Relaxed structures from a DFT study of these cases:
- dicobalt hexacarbonyl tert-butylacetylene adsorbed on bare Ru(0001)
- the reaction CCTBA → C12H9Co2O6* + H* (by C-H scission; CCTBA = dicobalt hexacarbonyl tert-butylacetylene) on bare Ru(0001)
- the reaction CCTBA → Co2(CO)5(C6H10)* + CO* (CCTBA = dicobalt hexacarbonyl tert-butylacetylene) on bare Ru(0001)
- the reaction CCTBA → Co2(CO)6* + C6H10* (CCTBA = dicobalt hexacarbonyl tert-butylacetylene) on bare Ru(0001)

They can include metastable forms and reference structures, such as a clean host or a free molecule. Learned potentials proposed many of the starting structures, and made any amorphous part.

A slab (C12Co2H10O6Ru64), relaxed in r2SCAN+rVV10 with the first 32 atoms held:
94
Lattice="10.788 0 0 -5.394 9.3427 0 0 0 30" pbc="T T F"
Ru 0 1.557 6
Ru 2.697 1.557 6
Ru 5.394 1.557 6
Ru 8.091 1.557 6
Ru -1.348 3.893 6
Ru 1.348 3.893 6
Ru 4.045 3.893 6
Ru 6.743 3.893 6
Ru -2.697 6.228 6
Ru 0 6.228 6
Ru 2.697 6.228 6
Ru 5.394 6.228 6
Ru -4.045 8.564 6
Ru -1.348 8.564 6
Ru 1.348 8.564 6
Ru 4.045 8.564 6
Ru 1.348 0.779 8.126
Ru 4.045 0.779 8.126
Ru 6.743 0.779 8.126
Ru 9.44 0.779 8.126
Ru 0 3.114 8.126
Ru 2.697 3.114 8.126
Ru 5.394 3.114 8.126
Ru 8.091 3.114 8.126
Ru -1.348 5.45 8.126
Ru 1.348 5.45 8.126
Ru 4.045 5.45 8.126
Ru 6.743 5.45 8.126
Ru -2.697 7.786 8.126
Ru 0 7.786 8.126
Ru 2.697 7.786 8.126
Ru 5.394 7.786 8.126
Ru -0.017 1.557 10.244
Ru 2.693 1.565 10.225
Ru 5.405 1.554 10.24
Ru 8.091 1.558 10.198
Ru 1.354 3.883 10.236
Ru 4.035 3.883 10.233
Ru 2.693 6.231 10.248
Ru 5.399 6.236 10.248
Ru -4.044 8.554 10.239
Ru -1.355 8.553 10.237
Ru -1.347 3.897 10.255
Ru 6.737 3.898 10.253
Ru -2.701 6.235 10.262
Ru -0.01 6.238 10.251
Ru 1.348 8.569 10.277
Ru 4.042 8.569 10.276
Ru 1.361 0.801 12.286
Ru 4.025 0.801 12.283
Ru 0.011 3.144 12.272
Ru 2.696 3.111 12.255
Ru 5.376 3.142 12.269
Ru 8.089 3.125 12.321
Ru 1.321 5.395 12.299
Ru 4.063 5.394 12.294
Ru -1.389 5.452 12.292
Ru 6.776 5.453 12.292
Ru -2.699 7.729 12.292
Ru 6.705 0.791 12.443
Ru 9.472 0.793 12.45
Ru 2.696 7.777 12.444
Ru 5.394 7.78 12.447
Ru -0.007 7.778 12.45
C 8.085 1.503 13.808
C 1.211 6.914 13.948
C 4.15 6.902 13.932
C 0.09 0.24 14.01
C 5.327 0.28 14.004
H 8.035 2.673 14.071
O 4.131 5.78 14.443
O 1.112 0.751 14.462
O 4.303 0.788 14.455
O 1.236 5.794 14.459
Co 1.38 8.687 14.555
Co 4.023 8.671 14.551
C 8.12 0.768 15.045
H 6.525 2.889 15.54
H -1.696 3.405 15.518
H -0.572 2.167 16.102
C 4.588 8.157 16.124
C 0.778 8.275 16.14
C 8.118 1.595 16.345
C 9.251 2.643 16.285
C 6.763 2.324 16.446
H 5.947 1.623 16.625
O 5.063 7.704 17.06
O 0.264 7.943 17.106
H -1.483 3.161 17.245
H 6.794 3.032 17.277
C 8.337 0.784 17.622
H 2.392 9.189 17.635
H 9.392 0.564 17.774
H 8.007 1.373 18.48

A slab (C12Co2H10O6Ru64), relaxed in r2SCAN+rVV10 with the first 32 atoms held:
94
Lattice="10.788 0 0 -5.394 9.3427 0 0 0 30" pbc="T T F"
Ru 0 1.557 6
Ru 2.697 1.557 6
Ru 5.394 1.557 6
Ru 8.091 1.557 6
Ru -1.348 3.893 6
Ru 1.348 3.893 6
Ru 4.045 3.893 6
Ru 6.743 3.893 6
Ru -2.697 6.228 6
Ru 0 6.228 6
Ru 2.697 6.228 6
Ru 5.394 6.228 6
Ru -4.045 8.564 6
Ru -1.348 8.564 6
Ru 1.348 8.564 6
Ru 4.045 8.564 6
Ru 1.348 0.779 8.126
Ru 4.045 0.779 8.126
Ru 6.743 0.779 8.126
Ru 9.44 0.779 8.126
Ru 0 3.114 8.126
Ru 2.697 3.114 8.126
Ru 5.394 3.114 8.126
Ru 8.091 3.114 8.126
Ru -1.348 5.45 8.126
Ru 1.348 5.45 8.126
Ru 4.045 5.45 8.126
Ru 6.743 5.45 8.126
Ru -2.697 7.786 8.126
Ru 0 7.786 8.126
Ru 2.697 7.786 8.126
Ru 5.394 7.786 8.126
Ru -0.005 1.549 10.246
Ru 2.692 1.555 10.245
Ru 5.399 1.554 10.246
Ru -1.376 3.895 10.245
Ru 4.044 3.898 10.244
Ru 6.747 3.89 10.212
Ru 2.702 6.238 10.244
Ru 5.39 6.224 10.233
Ru -0.015 6.251 10.243
Ru -4.044 8.57 10.234
Ru -1.344 8.561 10.213
Ru 8.089 1.573 10.263
Ru 1.345 3.894 10.259
Ru -2.691 6.227 10.276
Ru 1.334 8.559 10.263
Ru 4.038 8.569 10.257
Ru 1.329 0.798 12.275
Ru 4.037 0.82 12.298
Ru 6.774 0.761 12.288
Ru 9.423 0.76 12.291
Ru 0.032 3.06 12.299
Ru 2.683 3.121 12.265
Ru 5.354 3.101 12.295
Ru 1.413 5.447 12.295
Ru 4.018 5.457 12.273
Ru 2.706 7.81 12.291
Ru 5.394 7.783 12.316
Ru 6.707 5.491 12.438
Ru -2.751 7.797 12.445
Ru 8.074 3.083 12.461
Ru -1.33 5.439 12.471
Ru 0.021 7.818 12.459
C -1.312 3.791 13.881
C 6.527 3.905 13.924
C 0.116 6.244 13.87
C -3.988 6.968 13.895
C -1.45 8.751 13.933
H 5.783 7.518 14.13
O 3.972 0.546 14.429
O -0.35 3.219 14.423
O 5.557 3.312 14.423
O 1.091 5.693 14.413
Co 7.999 4.768 14.553
Co -1.462 7.045 14.551
C -3.324 6.623 15.115
H 4.827 6.348 15.633
H -5.065 8.791 15.628
C 8.051 3.989 16.114
C -0.709 7.33 16.104
H -3.428 9.11 16.227
C -4.018 7.014 16.428
C -4.335 8.524 16.397
C 5.452 6.22 16.522
H 5.637 5.152 16.648
O -0.068 7.557 17.022
O 8.084 3.339 17.055
H 4.879 6.572 17.383
H -4.757 8.821 17.359
H -2.678 5.797 17.674
C -3.194 6.755 17.689
H -2.455 7.538 17.848
H -3.855 6.759 18.558

A slab (C12Co2H10O6Ru64), relaxed in r2SCAN+rVV10 with the first 32 atoms held:
94
Lattice="10.788 0 0 -5.394 9.3427 0 0 0 30" pbc="T T F"
Ru 0 1.557 6
Ru 2.697 1.557 6
Ru 5.394 1.557 6
Ru 8.091 1.557 6
Ru -1.348 3.893 6
Ru 1.348 3.893 6
Ru 4.045 3.893 6
Ru 6.743 3.893 6
Ru -2.697 6.228 6
Ru 0 6.228 6
Ru 2.697 6.228 6
Ru 5.394 6.228 6
Ru -4.045 8.564 6
Ru -1.348 8.564 6
Ru 1.348 8.564 6
Ru 4.045 8.564 6
Ru 1.348 0.779 8.126
Ru 4.045 0.779 8.126
Ru 6.743 0.779 8.126
Ru 9.44 0.779 8.126
Ru 0 3.114 8.126
Ru 2.697 3.114 8.126
Ru 5.394 3.114 8.126
Ru 8.091 3.114 8.126
Ru -1.348 5.45 8.126
Ru 1.348 5.45 8.126
Ru 4.045 5.45 8.126
Ru 6.743 5.45 8.126
Ru -2.697 7.786 8.126
Ru 0 7.786 8.126
Ru 2.697 7.786 8.126
Ru 5.394 7.786 8.126
Ru -0.019 1.553 10.204
Ru 2.703 1.554 10.204
Ru 4.049 3.91 10.244
Ru -0.003 6.228 10.243
Ru 5.393 6.241 10.246
Ru -4.048 8.549 10.193
Ru 5.38 1.56 10.252
Ru 8.103 1.553 10.262
Ru -1.339 3.886 10.273
Ru 1.337 3.909 10.251
Ru 6.742 3.888 10.265
Ru -2.696 6.229 10.251
Ru 2.698 6.226 10.257
Ru -1.356 8.577 10.26
Ru 1.354 8.571 10.268
Ru 4.047 8.585 10.26
Ru 1.353 0.777 12.292
Ru 2.706 3.155 12.298
Ru 5.399 3.153 12.285
Ru 8.066 3.178 12.345
Ru -1.363 5.441 12.292
Ru 4.048 5.427 12.296
Ru 6.736 5.424 12.294
Ru 1.351 5.488 12.294
Ru 0.023 7.811 12.296
Ru 2.652 7.761 12.31
Ru 4.073 0.792 12.357
Ru 6.679 0.763 12.353
Ru 0 3.154 12.415
Ru -2.667 7.755 12.376
Ru 9.467 0.803 12.461
Ru 5.372 7.783 12.454
C 8.056 1.461 13.752
C 2.505 1.673 13.819
H 2.88 2.82 14.034
C 4.434 7.484 14.06
C -2.148 7.749 14.308
Co 0.458 1.578 14.402
C -0.022 3.444 14.422
Co -3.782 8.719 14.414
O 7.835 1.711 14.896
C 2.318 1.044 15.06
O 3.865 7.332 15.066
O -1.304 7.407 15.058
O -0.209 4.262 15.239
H 4.82 2.195 15.261
H 4.891 0.473 15.674
C -0.342 1.278 15.923
H 2.779 3.607 15.902
C -4.175 7.902 15.909
C 4.56 1.453 16.022
C 3.049 1.464 16.33
C 2.633 2.894 16.719
O 6.33 7.277 16.823
O 9.961 1.033 16.929
H 5.119 1.698 16.928
H 1.586 2.939 17.022
H -2.235 8.872 17.314
C 2.781 0.533 17.509
H 3.25 3.229 17.555
H 1.719 0.477 17.748
H 3.299 0.916 18.39

A slab (C12Co2H10O6Ru64), relaxed in r2SCAN+rVV10 with the first 32 atoms held:
94
Lattice="10.788 0 0 -5.394 9.3427 0 0 0 30" pbc="T T F"
Ru 0 1.557 6
Ru 2.697 1.557 6
Ru 5.394 1.557 6
Ru 8.091 1.557 6
Ru -1.348 3.893 6
Ru 1.348 3.893 6
Ru 4.045 3.893 6
Ru 6.743 3.893 6
Ru -2.697 6.228 6
Ru 0 6.228 6
Ru 2.697 6.228 6
Ru 5.394 6.228 6
Ru -4.045 8.564 6
Ru -1.348 8.564 6
Ru 1.348 8.564 6
Ru 4.045 8.564 6
Ru 1.348 0.779 8.126
Ru 4.045 0.779 8.126
Ru 6.743 0.779 8.126
Ru 9.44 0.779 8.126
Ru 0 3.114 8.126
Ru 2.697 3.114 8.126
Ru 5.394 3.114 8.126
Ru 8.091 3.114 8.126
Ru -1.348 5.45 8.126
Ru 1.348 5.45 8.126
Ru 4.045 5.45 8.126
Ru 6.743 5.45 8.126
Ru -2.697 7.786 8.126
Ru 0 7.786 8.126
Ru 2.697 7.786 8.126
Ru 5.394 7.786 8.126
Ru 2.694 1.553 10.249
Ru 5.378 1.565 10.241
Ru 8.104 1.562 10.23
Ru 6.749 3.901 10.248
Ru -2.698 6.224 10.233
Ru 0 6.213 10.216
Ru 2.689 6.229 10.243
Ru -4.049 8.563 10.248
Ru -1.366 8.574 10.208
Ru 1.362 8.566 10.198
Ru -0.001 1.568 10.273
Ru -1.353 3.898 10.263
Ru 1.343 3.899 10.256
Ru 4.035 3.903 10.257
Ru 5.391 6.238 10.253
Ru 4.036 8.563 10.255
Ru 1.317 0.775 12.295
Ru 4.057 0.809 12.319
Ru 6.727 0.807 12.307
Ru 9.462 0.783 12.287
Ru 2.751 3.078 12.348
Ru 5.385 3.157 12.288
Ru 4.084 5.439 12.29
Ru 6.701 5.446 12.293
Ru 0.007 7.768 12.316
Ru 5.392 7.798 12.287
Ru -0.007 3.089 12.403
Ru 8.047 3.089 12.353
Ru -1.356 5.511 12.412
Ru 1.348 5.503 12.44
Ru -2.716 7.786 12.398
Ru 2.72 7.758 12.419
C -1.541 4.014 13.776
C 1.521 4.004 13.777
C 0.34 9.128 13.907
H 6.514 0.711 14.073
C -2.994 8.253 14.334
Co 1.196 7.318 14.429
Co -1.325 7.362 14.436
C 3.058 7.781 14.415
O 1.571 3.699 14.923
O -1.517 3.759 14.933
C -0.128 8.692 15.144
O -3.718 8.811 15.078
O 3.9 7.961 15.212
H 4.977 2.065 15.348
H 3.469 1.253 15.812
C -1.792 6.537 15.897
C 1.397 6.472 15.945
H 7.243 1.06 15.966
C 4.491 1.471 16.128
C 5.279 0.177 16.419
C 6.73 0.541 16.78
O -2.153 5.947 16.806
H 4.443 2.079 17.033
O 1.514 5.949 16.954
H 1.917 8.998 17.039
H -1.823 8.63 17.423
H 6.723 1.213 17.64
C -0.761 8.803 17.6
H -0.275 7.849 17.811
H 4.723 0.085 18.491

A slab (C12Co2H10O6Ru64), relaxed in r2SCAN+rVV10 with the first 32 atoms held:
94
Lattice="10.788 0 0 -5.394 9.3427 0 0 0 30" pbc="T T F"
Ru 0 1.557 6
Ru 2.697 1.557 6
Ru 5.394 1.557 6
Ru 8.091 1.557 6
Ru -1.348 3.893 6
Ru 1.348 3.893 6
Ru 4.045 3.893 6
Ru 6.743 3.893 6
Ru -2.697 6.228 6
Ru 0 6.228 6
Ru 2.697 6.228 6
Ru 5.394 6.228 6
Ru -4.045 8.564 6
Ru -1.348 8.564 6
Ru 1.348 8.564 6
Ru 4.045 8.564 6
Ru 1.348 0.779 8.126
Ru 4.045 0.779 8.126
Ru 6.743 0.779 8.126
Ru 9.44 0.779 8.126
Ru 0 3.114 8.126
Ru 2.697 3.114 8.126
Ru 5.394 3.114 8.126
Ru 8.091 3.114 8.126
Ru -1.348 5.45 8.126
Ru 1.348 5.45 8.126
Ru 4.045 5.45 8.126
Ru 6.743 5.45 8.126
Ru -2.697 7.786 8.126
Ru 0 7.786 8.126
Ru 2.697 7.786 8.126
Ru 5.394 7.786 8.126
Ru 2.673 1.567 10.232
Ru 5.374 1.565 10.226
Ru 8.097 1.565 10.212
Ru -1.335 3.903 10.242
Ru 6.733 3.901 10.21
Ru -1.349 8.552 10.23
Ru 1.345 8.554 10.217
Ru 4.05 8.56 10.223
Ru -0.015 1.55 10.267
Ru 1.353 3.909 10.263
Ru 4.072 3.879 10.279
Ru -2.71 6.228 10.275
Ru 0.006 6.247 10.262
Ru 2.695 6.224 10.26
Ru 5.388 6.221 10.267
Ru -4.059 8.566 10.264
Ru 1.327 0.756 12.284
Ru 4.011 0.776 12.312
Ru 6.773 0.757 12.303
Ru 0.023 3.149 12.32
Ru 2.699 3.14 12.318
Ru 8.105 3.139 12.302
Ru -1.328 5.461 12.277
Ru 1.335 5.481 12.297
Ru 4.029 5.487 12.305
Ru 6.702 5.463 12.336
Ru -2.739 7.77 12.32
Ru 2.694 7.793 12.344
Ru 5.383 7.802 12.289
Ru 9.448 0.813 12.384
Ru -0.004 7.77 12.41
Ru 5.398 3.043 12.522
C 6.865 3.719 13.868
C -1.245 8.556 13.87
C 9.489 2.127 13.963
C 4.145 2.255 13.952
C 1.946 9.128 13.969
H 2.639 8.144 14.094
O -2.214 8.003 14.427
Co 5.23 0.691 14.496
Co 7.662 1.967 14.49
O -0.344 2.716 14.475
O 3.189 2.807 14.503
O 6.811 4.811 14.46
C 7.011 0.241 15.242
H 1.921 6.846 15.602
H 4.007 8.377 15.662
C 4.423 0.746 16.031
C 7.982 2.69 16.033
H 0.403 7.404 16.319
C 1.489 7.406 16.436
C 2.033 8.845 16.515
C 3.572 8.803 16.57
H 9.386 0.459 16.706
O 3.769 0.806 16.965
O 8.238 3.251 16.995
H 1.736 6.873 17.356
H 3.888 8.184 17.411
C 6.906 0.137 17.805
H 7.069 1.213 17.84
H 0.451 9.287 17.949
H 2.037 9.039 18.654

A slab (C12Co2H10O6Ru64), relaxed in r2SCAN+rVV10 with the first 32 atoms held:
94
Lattice="10.788 0 0 -5.394 9.3427 0 0 0 30" pbc="T T F"
Ru 0 1.557 6
Ru 2.697 1.557 6
Ru 5.394 1.557 6
Ru 8.091 1.557 6
Ru -1.348 3.893 6
Ru 1.348 3.893 6
Ru 4.045 3.893 6
Ru 6.743 3.893 6
Ru -2.697 6.228 6
Ru 0 6.228 6
Ru 2.697 6.228 6
Ru 5.394 6.228 6
Ru -4.045 8.564 6
Ru -1.348 8.564 6
Ru 1.348 8.564 6
Ru 4.045 8.564 6
Ru 1.348 0.779 8.126
Ru 4.045 0.779 8.126
Ru 6.743 0.779 8.126
Ru 9.44 0.779 8.126
Ru 0 3.114 8.126
Ru 2.697 3.114 8.126
Ru 5.394 3.114 8.126
Ru 8.091 3.114 8.126
Ru -1.348 5.45 8.126
Ru 1.348 5.45 8.126
Ru 4.045 5.45 8.126
Ru 6.743 5.45 8.126
Ru -2.697 7.786 8.126
Ru 0 7.786 8.126
Ru 2.697 7.786 8.126
Ru 5.394 7.786 8.126
Ru -0.006 1.566 10.241
Ru 5.4 1.551 10.248
Ru 8.093 1.563 10.246
Ru -1.351 3.88 10.203
Ru 1.355 3.905 10.231
Ru 4.045 3.895 10.241
Ru 6.729 3.907 10.231
Ru -2.718 6.231 10.227
Ru 0.015 6.22 10.223
Ru 2.706 6.226 10.237
Ru 5.381 6.229 10.232
Ru 2.693 1.553 10.254
Ru -4.04 8.577 10.279
Ru -1.355 8.569 10.253
Ru 1.338 8.577 10.271
Ru 4.044 8.57 10.285
Ru 1.365 0.789 12.293
Ru 4.038 0.805 12.296
Ru 6.727 0.794 12.295
Ru 9.428 0.785 12.29
Ru 2.736 3.098 12.286
Ru 5.357 3.093 12.288
Ru -2.685 7.822 12.298
Ru -0.036 7.793 12.335
Ru 2.676 7.879 12.327
Ru 5.411 7.882 12.325
Ru 0.033 3.132 12.417
Ru 8.054 3.135 12.399
Ru 1.341 5.424 12.403
Ru 6.776 5.438 12.408
Ru -1.335 5.466 12.351
Ru 4.05 5.444 12.452
C 2.682 6.209 13.729
C 5.42 6.251 13.699
C -0.868 6.538 14.012
H -0.201 7.496 14.174
C 0.174 2.7 14.338
C 8.009 2.823 14.383
Co -2.627 4.737 14.431
Co -0.098 4.67 14.429
O 5.471 7.008 14.64
O 2.603 6.87 14.729
O 0.317 1.867 15.151
O 7.932 2.004 15.219
C -1.365 5.994 15.21
C 6.966 4.753 15.691
H -2.593 8.324 15.676
C 1.003 4.605 15.773
H -0.113 8.421 15.979
O 6.133 4.662 16.471
C -1.384 6.723 16.544
H -3.552 7.111 16.525
C -2.61 7.656 16.543
O 1.769 4.516 16.618
H 0.795 7.036 16.601
C -0.131 7.601 16.703
H -2.591 8.272 17.444
H -2.318 5.077 17.637
C -1.467 5.752 17.722
H -0.144 8.053 17.696
H -0.563 5.147 17.804
H -1.577 6.315 18.651

A slab (C12Co2H10O6Ru64), relaxed in r2SCAN+rVV10 with the first 32 atoms held:
94
Lattice="10.788 0 0 -5.394 9.3427 0 0 0 30" pbc="T T F"
Ru 0 1.557 6
Ru 2.697 1.557 6
Ru 5.394 1.557 6
Ru 8.091 1.557 6
Ru -1.348 3.893 6
Ru 1.348 3.893 6
Ru 4.045 3.893 6
Ru 6.743 3.893 6
Ru -2.697 6.228 6
Ru 0 6.228 6
Ru 2.697 6.228 6
Ru 5.394 6.228 6
Ru -4.045 8.564 6
Ru -1.348 8.564 6
Ru 1.348 8.564 6
Ru 4.045 8.564 6
Ru 1.348 0.779 8.126
Ru 4.045 0.779 8.126
Ru 6.743 0.779 8.126
Ru 9.44 0.779 8.126
Ru 0 3.114 8.126
Ru 2.697 3.114 8.126
Ru 5.394 3.114 8.126
Ru 8.091 3.114 8.126
Ru -1.348 5.45 8.126
Ru 1.348 5.45 8.126
Ru 4.045 5.45 8.126
Ru 6.743 5.45 8.126
Ru -2.697 7.786 8.126
Ru 0 7.786 8.126
Ru 2.697 7.786 8.126
Ru 5.394 7.786 8.126
Ru 2.693 1.581 10.242
Ru 5.399 1.565 10.237
Ru 8.092 1.556 10.221
Ru -2.704 6.24 10.233
Ru -0.003 6.23 10.248
Ru 2.696 6.229 10.248
Ru 5.398 6.225 10.247
Ru -1.35 8.548 10.245
Ru -4.036 8.569 10.245
Ru 4.056 8.57 10.233
Ru -0.008 1.563 10.262
Ru -1.347 3.886 10.255
Ru 1.341 3.894 10.258
Ru 4.04 3.896 10.252
Ru 6.753 3.895 10.255
Ru 1.337 8.577 10.255
Ru 1.36 0.804 12.307
Ru 4.026 0.811 12.286
Ru 0.019 3.131 12.295
Ru 2.703 3.12 12.279
Ru 8.091 3.098 12.332
Ru 5.378 3.157 12.282
Ru 1.375 5.417 12.319
Ru 4.087 5.444 12.283
Ru 6.741 5.444 12.287
Ru -2.711 7.754 12.28
Ru 5.405 7.767 12.348
Ru 6.721 0.792 12.421
Ru 9.445 0.758 12.398
Ru -1.368 5.459 12.429
Ru 0.01 7.819 12.381
Ru 2.692 7.766 12.374
C 8.12 1.441 13.844
C -0.13 9.303 13.939
C -5.167 9.056 14.025
H 7.986 2.584 14.118
C 2.028 6.938 14.109
C -1.333 5.678 14.288
O 4.271 0.507 14.433
Co 3.983 8.453 14.415
O 1.21 0.305 14.46
O 1.874 5.794 14.508
Co 1.494 8.655 14.518
C 8.35 0.672 15.021
H -1.268 3.133 15.406
O -1.314 5.824 15.431
H 6.954 2.874 15.831
C 4.389 7.515 15.841
H -0.167 1.86 15.957
C 0.888 8.301 16.115
C -1.088 2.396 16.19
C 8.52 1.414 16.351
C 7.233 2.207 16.651
O 4.709 6.814 16.688
H 6.39 1.54 16.84
H -0.943 2.942 17.124
O 0.417 8.022 17.117
H 9.844 0.095 17.454
C 8.839 0.509 17.537
H 7.384 2.826 17.538
H 2.739 9.029 17.643
H 8.802 1.097 18.456

A slab (C12Co2H10O6Ru64), relaxed in r2SCAN+rVV10 with the first 32 atoms held:
94
Lattice="10.788 0 0 -5.394 9.3427 0 0 0 30" pbc="T T F"
Ru 0 1.557 6
Ru 2.697 1.557 6
Ru 5.394 1.557 6
Ru 8.091 1.557 6
Ru -1.348 3.893 6
Ru 1.348 3.893 6
Ru 4.045 3.893 6
Ru 6.743 3.893 6
Ru -2.697 6.228 6
Ru 0 6.228 6
Ru 2.697 6.228 6
Ru 5.394 6.228 6
Ru -4.045 8.564 6
Ru -1.348 8.564 6
Ru 1.348 8.564 6
Ru 4.045 8.564 6
Ru 1.348 0.779 8.126
Ru 4.045 0.779 8.126
Ru 6.743 0.779 8.126
Ru 9.44 0.779 8.126
Ru 0 3.114 8.126
Ru 2.697 3.114 8.126
Ru 5.394 3.114 8.126
Ru 8.091 3.114 8.126
Ru -1.348 5.45 8.126
Ru 1.348 5.45 8.126
Ru 4.045 5.45 8.126
Ru 6.743 5.45 8.126
Ru -2.697 7.786 8.126
Ru 0 7.786 8.126
Ru 2.697 7.786 8.126
Ru 5.394 7.786 8.126
Ru -0.004 1.544 10.248
Ru 2.697 1.563 10.238
Ru 5.402 1.552 10.246
Ru -1.374 3.891 10.239
Ru 4.042 3.894 10.244
Ru 6.754 3.882 10.211
Ru -2.685 6.221 10.249
Ru 2.706 6.238 10.246
Ru 5.388 6.237 10.232
Ru -0.011 6.251 10.243
Ru -4.058 8.565 10.247
Ru -1.334 8.56 10.209
Ru 4.046 8.568 10.242
Ru 8.082 1.574 10.254
Ru 1.349 3.895 10.259
Ru 1.334 8.558 10.263
Ru 1.335 0.806 12.286
Ru 4.039 0.815 12.29
Ru 6.775 0.757 12.285
Ru 9.422 0.755 12.307
Ru 0.032 3.068 12.295
Ru 2.681 3.123 12.267
Ru 5.355 3.096 12.295
Ru 1.412 5.449 12.3
Ru 4.021 5.469 12.274
Ru 2.721 7.796 12.29
Ru 6.707 5.461 12.388
Ru 5.439 7.748 12.446
Ru -2.713 7.8 12.388
Ru 8.075 3.074 12.459
Ru -1.326 5.438 12.462
Ru 0.025 7.82 12.468
H 5.34 9.333 13.388
C -3.926 6.93 13.778
C -1.316 3.812 13.87
C 6.513 3.888 13.943
C 0.09 6.253 13.883
C -1.466 8.754 13.94
O 3.955 0.549 14.426
O -0.357 3.244 14.42
O 5.542 3.298 14.433
O 1.065 5.713 14.431
Co 7.97 4.786 14.532
Co -1.52 7.043 14.537
C -3.441 6.631 15.054
H 4.67 7.294 15.287
H -4.334 9.105 15.48
H 4.973 5.666 15.923
C 8.146 4.052 16.11
C 5.106 6.734 16.118
C -0.88 7.309 16.138
C 6.596 7.082 16.305
C -4.046 8.612 16.411
H -3.021 8.901 16.648
H 4.557 6.986 17.028
O 8.317 3.44 17.06
O -0.363 7.534 17.133
H -4.699 8.98 17.206
C -3.714 6.438 17.603
H 6.732 5.407 17.681
H -2.63 6.455 17.709
H 6.651 6.984 18.448

A slab (C12Co2H10O6Ru64), relaxed in r2SCAN+rVV10 with the first 32 atoms held:
94
Lattice="10.788 0 0 -5.394 9.3427 0 0 0 30" pbc="T T F"
Ru 0 1.557 6
Ru 2.697 1.557 6
Ru 5.394 1.557 6
Ru 8.091 1.557 6
Ru -1.348 3.893 6
Ru 1.348 3.893 6
Ru 4.045 3.893 6
Ru 6.743 3.893 6
Ru -2.697 6.228 6
Ru 0 6.228 6
Ru 2.697 6.228 6
Ru 5.394 6.228 6
Ru -4.045 8.564 6
Ru -1.348 8.564 6
Ru 1.348 8.564 6
Ru 4.045 8.564 6
Ru 1.348 0.779 8.126
Ru 4.045 0.779 8.126
Ru 6.743 0.779 8.126
Ru 9.44 0.779 8.126
Ru 0 3.114 8.126
Ru 2.697 3.114 8.126
Ru 5.394 3.114 8.126
Ru 8.091 3.114 8.126
Ru -1.348 5.45 8.126
Ru 1.348 5.45 8.126
Ru 4.045 5.45 8.126
Ru 6.743 5.45 8.126
Ru -2.697 7.786 8.126
Ru 0 7.786 8.126
Ru 2.697 7.786 8.126
Ru 5.394 7.786 8.126
Ru -0.011 1.561 10.246
Ru -1.353 3.882 10.196
Ru 1.348 3.892 10.24
Ru 6.741 3.898 10.241
Ru -2.694 6.222 10.247
Ru -0.004 6.233 10.223
Ru -4.038 8.567 10.246
Ru -1.328 8.566 10.221
Ru 2.692 1.562 10.262
Ru 5.393 1.568 10.25
Ru 8.091 1.565 10.253
Ru 4.048 3.887 10.261
Ru 2.7 6.24 10.256
Ru 5.408 6.226 10.27
Ru 1.341 8.561 10.26
Ru 4.039 8.567 10.26
Ru 1.323 0.794 12.294
Ru 4.043 0.837 12.321
Ru 6.759 0.763 12.281
Ru 9.417 0.756 12.296
Ru -0.003 3.096 12.334
Ru 2.695 3.104 12.269
Ru 5.354 3.126 12.286
Ru -1.336 5.447 12.314
Ru 4.03 5.437 12.303
Ru 1.351 5.478 12.312
Ru 2.683 7.824 12.289
Ru 6.699 5.496 12.43
Ru -2.719 7.774 12.397
Ru 0.002 7.805 12.363
Ru 5.404 7.804 12.354
Ru 8.034 3.1 12.461
C -1.182 8.51 13.908
C -3.955 7.75 14.045
C 6.015 6.62 14.091
C 7.453 2.86 14.237
C 0.029 2.681 14.342
H 3.526 5.28 14.265
C -0.133 5.525 14.299
O 4.14 0.29 14.434
Co -1.24 4.037 14.412
O 1.101 5.582 14.449
Co -1.498 6.758 14.447
H 4.86 4.151 14.799
H -3.888 8.492 14.846
O 0.608 1.917 15.035
H 3.546 7.648 14.952
C 4.292 5.048 15.053
O 6.88 2.571 15.212
C 5.182 6.252 15.318
C 4.288 7.432 15.731
H 3.656 4.815 15.912
H 4.867 8.341 15.902
C -1.425 3.919 16.146
H 6.831 5.117 16.179
C -1.343 7.112 16.152
C 6.143 5.913 16.468
H 3.749 7.183 16.648
H 6.725 6.79 16.756
O -1.504 3.86 17.286
H 5.578 5.577 17.34
O -1.172 7.34 17.261
